Relaxed structures: Si0.59375Ge0.40625/Si0.90625Ge0.09375 on Si0.90625Ge0.09375(001)

Each layer is strained to the substrate's lattice, and an alloy is one quasirandom cell.

Bulk Si0.59375Ge0.40625, strained in its (001) plane (13 Ge and 19 Si atoms), relaxed in r2SCAN+rVV10:
32
Lattice="7.7103 0 0 0 7.7103 0 0 0 11.118" pbc="T T T"
Ge 0.014 0.027 0.721
Ge 0.01 3.83 0.726
Si 3.844 3.883 0.731
Ge 3.841 7.68 0.727
Si 1.924 0.003 2.14
Si 1.952 3.853 2.114
Si 5.759 3.876 2.084
Si 5.787 7.69 2.109
Si 1.938 1.936 3.48
Ge 5.772 1.938 3.486
Si 1.908 5.776 3.459
Si 5.804 5.772 3.464
Si 0.032 1.959 4.848
Si 0.009 5.75 4.826
Si 3.823 1.932 4.875
Ge 3.848 5.78 4.854
Si 3.84 0.025 6.225
Si 3.819 3.832 6.244
Si 0.038 3.862 6.222
Ge 0.014 7.703 6.2
Ge 5.757 0.004 7.61
Si 1.925 3.855 7.634
Ge 5.787 3.851 7.581
Ge 1.953 0 7.663
Ge 5.805 1.936 9.049
Si 1.907 1.959 9.029
Si 1.959 5.75 9.023
Ge 5.748 5.773 9.043
Si 0.029 1.933 10.419
Ge 3.824 1.96 10.447
Si 3.821 5.75 10.44
Ge 0.033 5.779 10.412

A superlattice of the two layers (21 Ge and 75 Si atoms), relaxed in r2SCAN:
96
Lattice="7.7103 0 0 0 7.7103 0 0 0 33.0225" pbc="T T T"
Ge 7.709 -0.001 0.71
Ge 0 3.856 0.707
Si 3.855 3.858 0.702
Ge 3.857 7.707 0.718
Si 1.924 0.003 2.118
Si 1.954 3.853 2.087
Si 5.757 3.875 2.08
Si 5.787 7.69 2.119
Si 1.914 5.774 3.44
Si 1.933 1.936 3.462
Ge 5.777 1.941 3.486
Si 5.797 5.769 3.464
Si 0.036 1.961 4.845
Si 0.013 5.748 4.814
Si 3.818 1.934 4.864
Ge 3.843 5.778 4.852
Si 3.837 0.027 6.22
Si 3.816 3.829 6.241
Si 0.04 3.863 6.219
Ge 0.015 7.701 6.196
Ge 5.755 0.004 7.609
Si 1.925 3.855 7.635
Ge 5.786 3.851 7.581
Ge 1.953 0 7.665
Si 1.908 1.961 9.033
Si 1.96 5.749 9.027
Ge 5.746 5.773 9.049
Ge 5.805 1.937 9.056
Si 0.032 1.934 10.428
Ge 0.035 5.779 10.42
Ge 3.822 1.964 10.459
Si 3.818 5.747 10.452
Ge 0.02 0.028 11.848
Ge 0.013 3.83 11.858
Si 3.84 3.884 11.873
Ge 3.836 7.679 11.856
Si 5.763 3.877 13.219
Si 5.787 7.691 13.227
Si 1.924 0.004 13.281
Si 1.946 3.854 13.264
Si 1.937 1.932 14.632
Ge 5.773 1.93 14.61
Si 1.901 5.78 14.61
Si 5.81 5.781 14.588
Si 0.018 1.932 15.994
Si 3.836 1.928 16.013
Ge 3.86 5.784 15.979
Si 7.705 5.778 15.983
Si 7.708 0 17.34
Si 3.857 0.018 17.371
Si 3.855 3.838 17.374
Si 0 3.856 17.352
Si 1.922 0 18.705
Si 5.789 0.004 18.716
Si 1.924 3.855 18.717
Si 5.787 3.851 18.719
Si 1.924 1.921 20.067
Si 5.786 1.927 20.08
Si 1.926 5.789 20.062
Si 5.784 5.783 20.074
Si 0.005 1.922 21.43
Si 3.85 1.922 21.43
Si 0.009 5.786 21.425
Si 3.847 5.787 21.423
Si 0.005 -0.001 22.79
Si 0.03 3.854 22.768
Si 3.826 3.858 22.773
Si 3.851 7.706 22.795
Ge 5.787 3.876 24.137
Si 5.787 7.689 24.139
Si 1.924 0.003 24.16
Si 1.924 3.852 24.159
Si 1.927 1.926 25.529
Si 1.904 5.784 25.507
Si 5.808 5.808 25.529
Ge 5.783 1.9 25.552
Si 0.03 1.922 26.92
Si 3.825 1.924 26.919
Si 0.006 5.789 26.898
Ge 3.851 5.787 26.897
Si 3.845 0.02 28.288
Si 3.851 3.835 28.279
Si 0.005 3.858 28.258
Si 0.011 7.708 28.276
Si 1.929 0 29.646
Si 5.782 0.004 29.626
Si 1.924 3.855 29.629
Si 5.787 3.851 29.619
Si 1.928 1.933 30.995
Si 5.783 1.931 30.985
Si 1.932 5.778 30.989
Si 5.779 5.78 30.979
Si 7.707 1.928 32.332
Si 0 5.782 32.326
Si 3.856 5.761 32.345
Si 3.859 1.95 32.351
